Relaxed point defects in ScY3O6 (Ia-3)

Each is one defect in a periodic cell, named by the atoms that it adds and removes. Nearby atoms may have rearranged, and its site needn't be the most stable one. Unless it was free, the lattice is the bulk crystal's, which may come from another functional.

Sc in place of one O atom (O47Sc9Y24, charge -2, atomic moments summing to 0.5 μB), loosely relaxed in r2SCAN:
80
Lattice="0 0 -10.4211 0 10.4211 0 10.4211 0 0" pbc="T T T"
Y 7.8 2.208 -10.361
Sc 0.005 5.296 -10.403
Sc 10.403 10.368 -10.39
Y 2.603 2.995 -10.313
O 3.906 1.334 -9.621
O 6.571 3.897 -9.56
O 1.424 6.586 -9.431
O 8.981 9.085 -9.428
O 6.554 0.832 -9.103
O 9.513 1.346 -9.067
O 0.826 3.941 -9.105
O 3.882 4.428 -9.112
O 6.161 6.644 -9.128
O 4.232 9.045 -9.109
O 9.056 6.212 -8.992
O 1.33 9.473 -8.931
Y 5.204 2.615 -8.242
Y 10.405 7.815 -8.188
Y 2.966 0.12 -7.859
Y 7.434 5.169 -7.888
Y 2.272 5.137 -7.771
Y 8.135 0.071 -7.737
Y 0.087 2.591 -7.656
Y 5.183 7.828 -7.499
O 4.532 1.249 -6.631
O 5.998 3.909 -6.587
O 9.094 4.26 -6.594
O 3.858 6.2 -6.626
O 9.373 8.923 -6.555
O 6.549 9.385 -6.638
O 0.954 6.639 -6.532
O 1.339 1.012 -6.216
O 6.633 6.529 -6.237
O 3.753 9.083 -6.21
O 9.162 1.33 -6
O 1.309 3.867 -5.962
Y 3.004 2.391 -5.449
Y 7.626 2.931 -5.394
Sc 5.234 5.28 -5.219
Sc 10.38 5.336 -5.243
Y 2.621 7.468 -5.204
Y 7.774 8.095 -5.209
Sc 10.4 10.112 -5.166
Sc 5.231 10.355 -5.228
Sc 0.184 2.397 -4.873
O 6.626 1.306 -4.28
O 3.941 3.943 -4.301
O 8.977 6.476 -4.209
O 1.455 9.081 -4.161
O 3.933 0.928 -3.884
O 9.454 3.687 -3.862
O 4.22 6.646 -3.892
O 6.2 8.97 -3.893
O 6.578 4.225 -3.839
O 1.312 6.192 -3.799
O 9.063 9.247 -3.761
Y 5.221 2.585 -2.962
Y 0.024 7.774 -2.885
Y 7.54 0.023 -2.653
Y 2.908 5.102 -2.654
Y 2.252 0.128 -2.632
Y 8.157 5.155 -2.587
Y 5.183 7.832 -2.27
Y 0.026 2.593 -1.972
O 6.536 6.2 -1.479
O 3.859 9.482 -1.465
O 6.23 1.429 -1.38
O 4.256 3.788 -1.357
O 9.067 0.896 -1.285
O 1.324 4.357 -1.288
O 9.411 6.64 -1.318
O 0.971 9.011 -1.301
O 3.748 6.561 -1.027
O 6.643 9.089 -1.038
O 8.965 3.894 -0.913
O 1.403 1.321 -0.833
Sc 5.239 0.004 -0.053
Sc 5.169 5.229 -0.069
Y 7.781 7.486 -0.012
Y 2.617 8.2 -0.006

One O vacancy (O95Sc16Y48, charge +2), relaxed in r2SCAN:
159
Lattice="-10.4211 -10.4211 0 -10.4211 0 -10.4211 0 -10.4211 -10.4211" pbc="T T T"
O -11.844 -11.75 -19.887
O -14.672 -14.213 -19.52
O -16.959 -16.584 -19.429
Y -12.707 -10.427 -18.282
Y -13.398 -15.627 -18.24
Y -15.648 -13.024 -17.881
Y -10.419 -7.819 -17.843
O -14.316 -11.386 -17.05
O -16.532 -19.417 -16.999
O -14.689 -17.037 -16.965
O -16.968 -14.664 -17.044
O -11.436 -11.898 -17
O -9.071 -9.431 -16.833
O -19.399 -16.96 -16.594
O -14.226 -14.297 -16.601
O -11.836 -9.145 -16.595
Y -18.018 -18.49 -15.779
Sc -10.54 -10.607 -15.798
Y -13.036 -17.857 -15.631
Sc -20.815 -15.618 -15.641
Sc -15.617 -15.594 -15.624
Sc -10.434 -15.612 -15.627
Y -18.237 -13.381 -15.632
Y -13.095 -12.679 -15.613
O -14.258 -19.5 -14.658
O -17.023 -16.91 -14.658
O -11.847 -14.274 -14.656
O -9.027 -11.622 -14.657
O -14.226 -9.087 -14.675
O -11.385 -17.028 -14.3
O -16.593 -14.185 -14.291
O -14.682 -11.826 -14.29
O -11.757 -11.349 -14.26
O -11.297 -6.734 -14.298
O -14.297 -16.581 -14.205
O -19.511 -14.668 -14.217
O -9.092 -14.61 -14.205
O -6.668 -9.359 -14.232
Y -15.629 -18.198 -13.366
Y -10.432 -13.007 -13.381
Y -17.865 -15.591 -13.012
Y -12.659 -15.617 -13.018
Y -8.061 -10.509 -12.957
Y -13.408 -10.406 -13.033
Y -2.976 -10.413 -13.019
Y -12.66 -5.2 -13.041
Y -10.424 -18.223 -12.66
Y -5.182 -13.055 -12.663
Y -15.632 -13.009 -12.641
Y -10.486 -7.7 -12.524
O -11.737 -9.44 -11.857
O -11.761 -19.863 -11.831
O -9.094 -16.579 -11.832
O -14.302 -14.657 -11.827
O -16.967 -11.365 -11.822
O -6.513 -11.412 -11.838
O -14.671 -8.999 -11.753
O -9.096 -6.128 -11.816
O -11.384 -3.797 -11.754
O -11.381 -14.194 -11.747
O -19.887 -11.83 -11.739
O -9.424 -11.842 -11.743
O -4.259 -8.995 -11.747
O -6.176 -6.594 -11.745
O -8.965 -9.05 -11.59
O -11.84 -16.948 -11.377
O -17.051 -14.273 -11.369
O -6.611 -14.301 -11.384
O -14.212 -11.736 -11.377
O -3.791 -11.75 -11.383
O -11.843 -6.529 -11.358
Sc -10.431 -20.823 -10.426
Y -7.823 -17.864 -10.421
Sc -15.628 -15.606 -10.405
Sc -10.429 -15.63 -10.415
Y -13.03 -13.386 -10.416
Y -7.801 -12.687 -10.392
Y -18.237 -12.635 -10.413
Sc -15.639 -10.417 -10.421
Sc -10.428 -10.447 -10.421
Sc -5.193 -10.412 -10.406
Y -13.043 -8.203 -10.411
Y -2.605 -8.159 -10.417
Y -7.798 -7.425 -10.429
Sc -10.406 -5.167 -10.391
Y -13.028 -2.973 -10.425
O -9.005 -14.296 -9.453
O -11.82 -11.737 -9.479
O -6.644 -9.083 -9.481
O -14.2 -6.54 -9.474
O -3.799 -6.527 -9.453
O -9.002 -3.866 -9.455
O -17.057 -9.084 -9.443
O -9.462 -17.054 -9.072
O -14.667 -14.202 -9.076
O -16.606 -11.818 -9.066
O -6.172 -11.826 -9.093
O -11.357 -9.007 -9.111
O -0.972 -8.998 -9.07
O -9.454 -6.622 -9.094
O -11.753 -14.657 -8.995
O -9.09 -11.367 -9.02
O -14.291 -9.461 -9.009
O -3.896 -9.448 -9.012
O -6.549 -6.162 -9
O -11.75 -4.246 -9.008
O -9.101 -0.928 -8.967
Y -10.422 -13.02 -8.18
Y -15.608 -7.797 -8.224
Y -5.219 -7.798 -8.182
Y -10.419 -2.619 -8.213
Y -8.181 -15.616 -7.829
Y -17.871 -10.423 -7.807
Y -12.647 -10.412 -7.812
Y -7.456 -10.407 -7.815
Y -8.182 -5.201 -7.801
Y -2.966 -5.207 -7.808
Y -10.424 -7.801 -7.445
Y -5.209 -2.605 -7.442
O -14.296 -11.372 -6.615
O -9.098 -9.447 -6.625
O -11.76 -6.155 -6.62
O -1.321 -6.197 -6.615
O -6.551 -4.227 -6.611
O -9.467 -14.22 -6.54
O -11.387 -11.834 -6.545
O -6.181 -8.993 -6.546
O -4.245 -6.628 -6.539
O -9.458 -3.758 -6.536
O -6.638 -11.743 -6.181
O -11.847 -9.079 -6.174
O -9.015 -6.52 -6.164
O -3.794 -3.875 -6.166
O -6.621 -1.307 -6.155
Y -13.015 -12.663 -5.21
Sc -15.591 -10.44 -5.22
Sc -10.42 -10.412 -5.205
Sc -5.231 -10.41 -5.215
Y -7.824 -8.171 -5.206
Y -2.615 -7.468 -5.216
Sc -5.21 -5.206 -5.211
Y -7.815 -2.947 -5.207
O -1.41 -3.91 -4.254
O -9.01 -11.746 -4.242
O -6.624 -6.527 -4.249
O -9.468 -8.997 -3.878
O -6.176 -3.78 -3.881
O -4.26 -1.405 -3.883
O -11.761 -11.388 -3.789
O -6.55 -9.449 -3.796
O -3.852 -6.179 -3.802
Y -10.421 -13.02 -2.967
Y -5.218 -7.808 -2.975
Y -8.189 -10.409 -2.603
Y -7.456 -5.201 -2.606
O -3.861 -4.261 -1.431
O -6.177 -6.622 -1.333
O -9.014 -9.08 -0.958
Sc -5.211 -5.213 -0.008

One interstitial O atom (O97Sc16Y48, charge -2), relaxed in r2SCAN:
161
Lattice="-10.4211 -10.4211 0 -10.4211 0 -10.4211 0 -10.4211 -10.4211" pbc="T T T"
O -11.718 -11.731 -20.113
O -14.902 -14.335 -19.533
O -16.992 -16.644 -19.418
Y -12.653 -10.577 -18.295
Y -13.4 -15.476 -18.179
O -13.027 -13.026 -18.237
Y -15.475 -12.968 -17.864
Y -10.439 -7.829 -17.873
O -16.97 -14.656 -17.057
O -9.06 -9.409 -17.055
O -16.568 -19.429 -16.951
O -14.679 -17.019 -16.96
O -11.15 -11.718 -16.94
O -14.321 -11.15 -16.928
O -19.423 -16.955 -16.593
O -11.847 -9.082 -16.607
O -14.334 -14.322 -16.361
Y -12.968 -12.653 -15.787
Y -13.049 -17.853 -15.644
Sc -15.671 -15.624 -15.618
Sc -10.433 -15.62 -15.643
Y -18.223 -13.389 -15.65
Sc -15.623 -10.408 -15.591
Sc -10.408 -10.381 -15.639
Y -7.801 -8.176 -15.63
O -14.203 -19.522 -14.66
O -11.826 -14.282 -14.699
O -17.072 -16.981 -14.62
O -8.976 -11.747 -14.639
O -14.207 -9.061 -14.618
O -11.394 -17.036 -14.309
O -16.643 -14.208 -14.271
O -14.655 -11.848 -14.292
O -9.41 -8.981 -14.282
O -11.383 -6.629 -14.309
O -14.305 -16.624 -14.187
O -19.519 -14.67 -14.213
O -9.098 -14.659 -14.227
O -11.749 -11.373 -14.244
O -6.525 -9.473 -14.209
Y -15.624 -18.248 -13.377
Y -10.433 -13.003 -13.41
Y -17.877 -15.633 -13.012
Y -12.666 -15.612 -13.049
Y -13.389 -10.439 -13.039
Y -8.166 -10.429 -13.015
Y -2.965 -10.44 -13.004
Y -12.663 -5.192 -13.013
Y -10.428 -18.226 -12.676
Y -15.627 -13.027 -12.666
Y -10.419 -7.83 -12.666
Y -5.198 -13.049 -12.642
O -11.747 -19.85 -11.865
O -9.071 -6.221 -11.861
O -9.106 -16.579 -11.843
O -14.301 -14.674 -11.834
O -11.392 -14.201 -11.765
O -19.829 -11.845 -11.781
O -16.954 -11.383 -11.839
O -6.533 -11.394 -11.825
O -11.741 -9.484 -11.833
O -11.397 -3.784 -11.76
O -9.45 -11.85 -11.741
O -14.669 -9.003 -11.743
O -4.237 -9.017 -11.744
O -6.158 -6.633 -11.735
O -11.849 -16.952 -11.392
O -17.044 -14.311 -11.358
O -6.654 -14.306 -11.413
O -14.212 -11.757 -11.375
O -3.805 -11.77 -11.353
O -8.999 -9.107 -11.368
O -11.845 -6.571 -11.433
Sc -10.429 -5.224 -10.461
Y -7.83 -17.877 -10.423
Sc -10.426 -15.631 -10.429
Y -13.03 -13.397 -10.423
Y -18.25 -12.663 -10.402
Y -7.793 -12.666 -10.401
Sc -20.802 -10.429 -10.434
Sc -15.631 -10.421 -10.421
Sc -10.413 -10.427 -10.42
Sc -5.198 -10.433 -10.409
Y -13.025 -8.175 -10.417
Y -2.582 -8.2 -10.408
Y -7.805 -7.465 -10.413
Sc -15.644 -5.251 -10.413
Sc -5.21 -5.218 -10.415
Y -13.084 -2.979 -10.265
O -9.008 -14.301 -9.463
O -11.834 -11.758 -9.457
O -17.05 -9.098 -9.459
O -9.034 -3.882 -9.469
O -6.615 -9.098 -9.448
O -14.205 -6.55 -9.445
O -3.78 -6.555 -9.449
O -9.484 -17.045 -9.101
O -14.668 -14.218 -9.084
O -16.586 -11.841 -9.084
O -6.142 -11.827 -9.071
O -11.378 -9.008 -9.09
O -0.951 -9.034 -9.092
O -9.429 -6.655 -9.095
O -11.73 -4.481 -9.124
O -11.758 -14.668 -9.007
O -9.076 -11.393 -8.99
O -14.295 -9.467 -9.001
O -3.861 -9.489 -9.015
O -6.53 -6.181 -8.992
O -9.082 -0.976 -8.994
Y -10.418 -13.031 -8.186
Y -15.613 -7.803 -8.179
Y -5.191 -7.838 -8.176
Y -10.577 -2.663 -8.189
Y -8.175 -15.628 -7.816
Y -17.877 -10.425 -7.815
Y -12.655 -10.419 -7.819
Y -7.431 -10.434 -7.792
Y -8.2 -5.198 -7.839
Y -2.976 -5.213 -7.812
Y -10.44 -7.793 -7.455
Y -5.213 -2.601 -7.445
O -14.294 -11.385 -6.624
O -9.101 -9.45 -6.639
O -1.336 -6.165 -6.63
O -11.77 -6.142 -6.616
O -6.555 -4.239 -6.641
O -9.489 -3.805 -6.559
O -9.466 -14.212 -6.547
O -11.384 -11.835 -6.547
O -6.202 -8.977 -6.536
O -4.253 -6.624 -6.541
O -6.597 -11.75 -6.162
O -11.851 -9.077 -6.182
O -9.016 -6.534 -6.183
O -3.797 -3.874 -6.174
O -6.623 -1.33 -6.168
Y -13.022 -12.656 -5.208
Sc -10.421 -10.413 -5.216
Y -7.826 -8.167 -5.217
Y -2.606 -7.457 -5.214
Sc -5.218 -5.205 -5.211
Sc 0.001 -5.211 -5.21
Y -7.838 -2.965 -5.229
Sc -5.205 -0.001 -5.202
O -9.008 -11.741 -4.273
O -6.632 -6.525 -4.262
O -1.419 -3.874 -4.256
O -9.473 -8.999 -3.896
O -6.181 -3.782 -3.89
O -4.239 -1.431 -3.866
O -11.751 -11.379 -3.797
O -6.56 -9.41 -3.77
O -3.89 -6.148 -3.798
Y -10.424 -13.026 -2.965
Y -5.212 -7.802 -2.965
Y -8.175 -10.42 -2.619
Y -7.465 -5.203 -2.616
O -3.882 -4.259 -1.387
O -6.221 -6.651 -1.349
O -8.98 -9.072 -1.011
